Relaxed surfaces of ScHf5N3 (C2/m)

Miller indices refer to the conventional cell with roughly a = 10.0 Å, b = 7.5 Å, c = 8.2 Å, beta = 116.0°. A slab's termination, or an adsorbate's site, needn't be the most stable one. Unless it was free, the lattice is the bulk crystal's, which may come from another functional.

A (001) slab with Cl added as an adsorbate (ClHf20N12Sc4), relaxed in RPBE with the first 18 atoms held:
37
Lattice="6.3105 0 0 -1.7443 6.0647 0 0 0 28.9263" pbc="T T F"
N 3.849 1.853 6.707
Sc -1.143 5.612 7.309
N 0.577 4.317 7.379
Hf -0.708 2.498 7.597
Hf 1.97 6.055 7.597
Hf 2.385 2.956 7.693
N 5.515 0.599 8.721
Hf 0.55 4.337 9.79
Hf 0.996 1.194 9.95
N 2.357 2.977 9.966
Hf 3.694 4.778 9.95
Sc 4.141 1.633 10.192
N -0.815 5.365 11.203
Hf 2.249 3.058 12.213
N 4.071 1.686 12.46
Hf -0.896 3.471 12.46
Hf 0.983 5.966 12.46
Hf 5.892 0.315 12.708
N 0.903 4.074 13.717
Sc 4.003 1.746 14.738
Hf 0.844 2.182 14.949
N 5.792 0.393 14.952
Hf 2.695 4.655 14.955
Hf -0.474 5.101 15.173
N 2.619 2.781 16.176
Hf 5.697 0.481 17.23
Hf 2.551 0.892 17.449
N -0.578 5.189 17.413
Hf 4.387 3.383 17.486
Sc 1.237 3.798 17.618
N 4.329 1.48 18.695
Hf -0.585 5.234 19.593
Hf 2.494 5.586 19.807
Hf -0.165 2.139 19.851
N 1.202 3.832 20.038
Hf 2.91 2.493 20.09
Cl 4.496 1.342 21.841

A (001) slab with Cl added as an adsorbate (ClHf20N12Sc4), relaxed in RPBE with the first 18 atoms held:
37
Lattice="6.3105 0 0 -1.7443 6.0647 0 0 0 28.9263" pbc="T T F"
N 1.209 3.841 6.326
Hf 2.981 2.507 6.357
Hf -0.172 2.116 6.584
Hf 2.485 5.645 6.584
Hf -0.608 5.209 6.77
N 4.33 1.491 7.76
Sc 1.249 3.811 8.761
Hf 2.532 0.899 8.97
Hf 4.402 3.383 8.97
N -0.57 5.181 8.985
Hf 5.701 0.459 9.186
N 2.617 2.781 10.232
Hf -0.468 5.104 11.256
N 5.785 0.396 11.471
Hf 0.835 2.179 11.456
Hf 2.703 4.659 11.456
Sc 4 1.74 11.697
N 0.902 4.072 12.708
Hf 5.897 0.334 13.725
Hf -0.915 3.485 13.936
N 4.071 1.684 13.962
Hf 0.987 5.947 13.974
Hf 2.221 3.039 14.209
N -0.83 5.366 15.216
Sc 4.175 1.662 16.181
Hf 1.016 1.159 16.541
N 2.361 2.957 16.491
Hf 3.645 4.786 16.467
Hf 0.482 4.279 16.638
N 5.491 0.571 17.741
Hf 2.385 2.995 18.702
Hf 1.867 6.05 18.757
Hf 5.609 2.394 18.954
N 0.563 4.26 19.056
Sc -1.199 5.498 19.15
N 3.753 1.818 19.672
Cl 0.427 1.186 20.996

A (001) slab with Cl added as an adsorbate (ClHf20N12Sc4), relaxed in RPBE with the first 18 atoms held:
37
Lattice="6.3105 0 0 -1.7443 6.0647 0 0 0 28.9263" pbc="T T F"
N 3.849 1.853 6.707
Sc -1.143 5.612 7.309
N 0.577 4.317 7.379
Hf -0.708 2.498 7.597
Hf 1.97 6.055 7.597
Hf 2.385 2.956 7.693
N 5.515 0.599 8.721
Hf 0.55 4.337 9.79
Hf 0.996 1.194 9.95
N 2.357 2.977 9.966
Hf 3.694 4.778 9.95
Sc 4.141 1.633 10.192
N -0.815 5.365 11.203
Hf 2.249 3.058 12.213
N 4.071 1.686 12.46
Hf -0.896 3.471 12.46
Hf 0.983 5.966 12.46
Hf 5.892 0.315 12.708
N 0.907 4.074 13.719
Sc 4.009 1.744 14.729
N 5.793 0.393 14.95
Hf 0.847 2.177 14.95
Hf 2.698 4.655 14.969
Hf -0.473 5.095 15.172
N 2.618 2.775 16.17
Hf 5.71 0.458 17.231
Hf 2.56 0.884 17.421
N -0.561 5.181 17.448
Hf 4.386 3.384 17.473
Sc 1.242 3.786 17.66
N 4.318 1.451 18.662
Hf -0.583 5.263 19.648
Hf -0.212 2.116 19.814
Hf 2.494 5.602 19.854
N 1.169 3.812 20.036
Hf 2.926 2.417 20.076
Cl 4.135 4.156 21.653

A (001) slab with Cl added as an adsorbate (ClHf20N12Sc4), relaxed in RPBE with the first 18 atoms held:
37
Lattice="6.3105 0 0 -1.7443 6.0647 0 0 0 28.9263" pbc="T T F"
N 1.209 3.841 6.326
Hf 2.981 2.507 6.357
Hf -0.172 2.116 6.584
Hf 2.485 5.645 6.584
Hf -0.608 5.209 6.77
N 4.33 1.491 7.76
Sc 1.249 3.811 8.761
Hf 2.532 0.899 8.97
Hf 4.402 3.383 8.97
N -0.57 5.181 8.985
Hf 5.701 0.459 9.186
N 2.617 2.781 10.232
Hf -0.468 5.104 11.256
N 5.785 0.396 11.471
Hf 0.835 2.179 11.456
Hf 2.703 4.659 11.456
Sc 4 1.74 11.697
N 0.902 4.072 12.708
Hf 5.888 0.318 13.724
N 4.072 1.686 13.963
Hf -0.897 3.479 13.95
Hf 0.975 5.965 13.95
Hf 2.239 3.066 14.212
N -0.824 5.372 15.216
Sc 4.149 1.628 16.185
Hf 0.992 1.195 16.513
N 2.368 2.968 16.471
Hf 3.692 4.781 16.513
Hf 0.532 4.35 16.638
N 5.508 0.604 17.749
Hf 2.368 2.968 18.66
Hf 3.729 0.005 18.884
Hf 5.592 2.479 18.884
N 0.619 4.285 19.08
Sc -1.098 5.578 19.143
N 3.767 1.915 19.674
Cl 5.872 0.33 21.153

A (10-1) slab with Cl added as an adsorbate (ClHf30N18Sc6), relaxed in RPBE with the first 33 atoms held:
55
Lattice="7.5915 0 0 0 9.8634 0 0 0 25.7631" pbc="T T F"
Sc 0 8.194 6.322
Hf 0 1.646 6.448
Hf 0 4.942 6.414
N 3.796 4.931 7.731
N 3.796 8.216 7.721
N 0 0.004 7.84
Hf 2.267 -0.001 7.821
Hf 5.324 -0.001 7.821
N 3.796 1.649 7.762
Hf 2.266 3.3 7.799
Hf 5.325 3.3 7.799
N 0 6.57 7.838
Hf 2.272 6.562 7.805
Hf 5.319 6.562 7.805
N 0 3.286 7.865
Sc 0 1.655 9.396
Hf 0 4.934 9.388
Hf 0 8.199 9.362
Hf 3.796 1.634 10.07
Sc 3.796 4.91 10.082
Hf 3.796 8.247 10.067
Hf 1.552 0.019 11.636
Hf 6.039 0.019 11.636
N 0 1.639 11.632
Hf 1.552 3.258 11.627
N 3.796 3.28 11.626
Hf 6.039 3.258 11.627
N 0 4.916 11.623
Hf 1.562 6.57 11.632
N 3.796 6.57 11.632
Hf 6.03 6.57 11.632
N 0 8.224 11.64
N 3.796 9.86 11.637
Hf 3.796 1.638 13.18
Hf 3.796 4.909 13.184
Sc 3.796 8.224 13.183
Sc 0 1.628 13.876
Hf 0 4.942 13.896
Hf 0 8.201 13.882
N 0 3.278 15.418
Hf 2.266 3.28 15.442
Hf 5.326 3.28 15.442
N 0 6.565 15.423
Hf 2.28 9.841 15.387
Hf 5.312 9.841 15.386
N 0 9.858 15.442
N 3.796 1.638 15.479
N 3.796 4.925 15.543
Hf 2.271 6.582 15.461
Hf 5.321 6.582 15.461
N 3.796 8.209 15.517
Hf 0 1.627 16.854
Sc 0 4.95 16.922
Hf 0 8.211 16.88
Cl 0.001 0.002 18.883

A (10-1) slab with Cl added as an adsorbate (ClHf30N18Sc6), relaxed in RPBE with the first 33 atoms held:
55
Lattice="7.5915 0 0 0 9.8634 0 0 0 25.7631" pbc="T T F"
Sc 0 8.194 6.322
Hf 0 1.646 6.448
Hf 0 4.942 6.414
N 3.796 4.931 7.731
N 3.796 8.216 7.721
N 0 0.004 7.84
Hf 2.267 -0.001 7.821
Hf 5.324 -0.001 7.821
N 3.796 1.649 7.762
Hf 2.266 3.3 7.799
Hf 5.325 3.3 7.799
N 0 6.57 7.838
Hf 2.272 6.562 7.805
Hf 5.319 6.562 7.805
N 0 3.286 7.865
Sc 0 1.655 9.396
Hf 0 4.934 9.388
Hf 0 8.199 9.362
Hf 3.796 1.634 10.07
Sc 3.796 4.91 10.082
Hf 3.796 8.247 10.067
Hf 1.552 0.019 11.636
Hf 6.039 0.019 11.636
N 0 1.639 11.632
Hf 1.552 3.258 11.627
N 3.796 3.28 11.626
Hf 6.039 3.258 11.627
N 0 4.916 11.623
Hf 1.562 6.57 11.632
N 3.796 6.57 11.632
Hf 6.03 6.57 11.632
N 0 8.224 11.64
N 3.796 9.86 11.637
Hf 3.796 1.65 13.179
Hf 3.796 4.904 13.179
Sc 3.796 8.221 13.191
Sc 0 1.618 13.881
Hf 0 4.95 13.902
Hf 0 8.206 13.869
Hf 2.278 3.281 15.371
Hf 5.313 3.281 15.371
N 0 6.574 15.439
N 0 9.854 15.4
N 3.796 1.625 15.477
N 0 3.277 15.471
N 3.796 4.928 15.533
Hf 2.273 6.581 15.455
Hf 5.318 6.581 15.455
N 3.796 8.215 15.54
Hf 2.266 9.845 15.464
Hf 5.326 9.845 15.464
Hf 0 8.208 16.842
Hf 0 1.644 16.873
Sc 0 4.943 16.977
Cl 0.001 3.194 18.899

A (001) slab with CO added as an adsorbate (CHf20N12OSc4), relaxed in RPBE with the first 18 atoms held:
38
Lattice="6.3105 0 0 -1.7443 6.0647 0 0 0 28.9263" pbc="T T F"
N 3.849 1.853 6.707
Sc -1.143 5.612 7.309
N 0.577 4.317 7.379
Hf -0.708 2.498 7.597
Hf 1.97 6.055 7.597
Hf 2.385 2.956 7.693
N 5.515 0.599 8.721
Hf 0.55 4.337 9.79
Hf 0.996 1.194 9.95
N 2.357 2.977 9.966
Hf 3.694 4.778 9.95
Sc 4.141 1.633 10.192
N -0.815 5.365 11.203
Hf 2.249 3.058 12.213
N 4.071 1.686 12.46
Hf -0.896 3.471 12.46
Hf 0.983 5.966 12.46
Hf 5.892 0.315 12.708
N 0.897 4.065 13.718
Sc 3.967 1.692 14.732
Hf 2.753 4.634 14.909
N 5.789 0.395 14.97
Hf 0.805 2.222 15
Hf -0.423 5.166 15.177
N 2.626 2.781 16.173
Hf 5.629 0.386 17.242
Hf 4.516 3.344 17.309
N -0.546 5.2 17.429
Hf 2.446 1.042 17.594
Sc 1.369 4.007 17.605
N 4.417 1.607 18.716
Hf 0.163 2.138 19.694
Hf -0.697 5.126 19.651
N 1.26 4.024 19.972
Hf 2.284 5.928 20.039
Hf 3.149 2.877 20.079
C 1.957 0.942 20.328
O 3.103 1.206 21.354

A (001) slab with CO added as an adsorbate (CHf20N12OSc4), relaxed in RPBE with the first 18 atoms held:
38
Lattice="6.3105 0 0 -1.7443 6.0647 0 0 0 28.9263" pbc="T T F"
N 3.849 1.853 6.707
Sc -1.143 5.612 7.309
N 0.577 4.317 7.379
Hf -0.708 2.498 7.597
Hf 1.97 6.055 7.597
Hf 2.385 2.956 7.693
N 5.515 0.599 8.721
Hf 0.55 4.337 9.79
Hf 0.996 1.194 9.95
N 2.357 2.977 9.966
Hf 3.694 4.778 9.95
Sc 4.141 1.633 10.192
N -0.815 5.365 11.203
Hf 2.249 3.058 12.213
N 4.071 1.686 12.46
Hf -0.896 3.471 12.46
Hf 0.983 5.966 12.46
Hf 5.892 0.315 12.708
N 0.909 4.078 13.722
Sc 4.03 1.778 14.728
Hf 0.874 2.147 14.915
N 5.794 0.395 14.964
Hf 2.662 4.676 14.992
Hf -0.511 5.058 15.171
N 2.615 2.769 16.173
Hf 5.741 0.534 17.23
Hf 2.605 0.817 17.326
N -0.583 5.174 17.45
Hf 4.257 3.445 17.559
Sc 1.133 3.671 17.627
N 4.26 1.397 18.667
Hf -0.504 5.309 19.673
Hf 2.6 5.379 19.835
Hf -0.449 2.203 19.932
N 1.041 3.767 19.888
Hf 2.751 2.282 20.097
C 4.392 3.777 20.469
O 3.284 3.985 21.339

A (10-1) slab with CO added as an adsorbate (CHf30N18OSc6), relaxed in RPBE with the first 33 atoms held:
56
Lattice="7.5915 0 0 0 9.8634 0 0 0 25.7631" pbc="T T F"
Sc 0 8.194 6.322
Hf 0 1.646 6.448
Hf 0 4.942 6.414
N 3.796 4.931 7.731
N 3.796 8.216 7.721
N 0 0.004 7.84
Hf 2.267 -0.001 7.821
Hf 5.324 -0.001 7.821
N 3.796 1.649 7.762
Hf 2.266 3.3 7.799
Hf 5.325 3.3 7.799
N 0 6.57 7.838
Hf 2.272 6.562 7.805
Hf 5.319 6.562 7.805
N 0 3.286 7.865
Sc 0 1.655 9.396
Hf 0 4.934 9.388
Hf 0 8.199 9.362
Hf 3.796 1.634 10.07
Sc 3.796 4.91 10.082
Hf 3.796 8.247 10.067
Hf 1.552 0.019 11.636
Hf 6.039 0.019 11.636
N 0 1.639 11.632
Hf 1.552 3.258 11.627
N 3.796 3.28 11.626
Hf 6.039 3.258 11.627
N 0 4.916 11.623
Hf 1.562 6.57 11.632
N 3.796 6.57 11.632
Hf 6.03 6.57 11.632
N 0 8.224 11.64
N 3.796 9.86 11.637
Hf 3.787 1.637 13.176
Hf 3.79 4.915 13.178
Sc 3.796 8.224 13.177
Sc 0.009 1.609 13.886
Hf 0.005 4.953 13.905
Hf 0.013 8.202 13.868
Hf 5.292 3.266 15.432
N 7.518 3.282 15.355
Hf 2.279 6.6 15.431
Hf 5.33 6.592 15.426
Hf 2.271 9.825 15.433
Hf 5.337 9.834 15.442
N 0.003 9.858 15.426
N 3.808 1.601 15.456
N 3.821 4.957 15.507
N 0.012 6.556 15.475
N 3.798 8.213 15.502
Hf 2.227 3.295 15.564
Hf 0.023 1.722 16.904
Hf 7.58 8.213 16.853
Sc 7.581 4.84 17.032
C 1.598 3.293 17.574
O 0.544 3.244 18.43
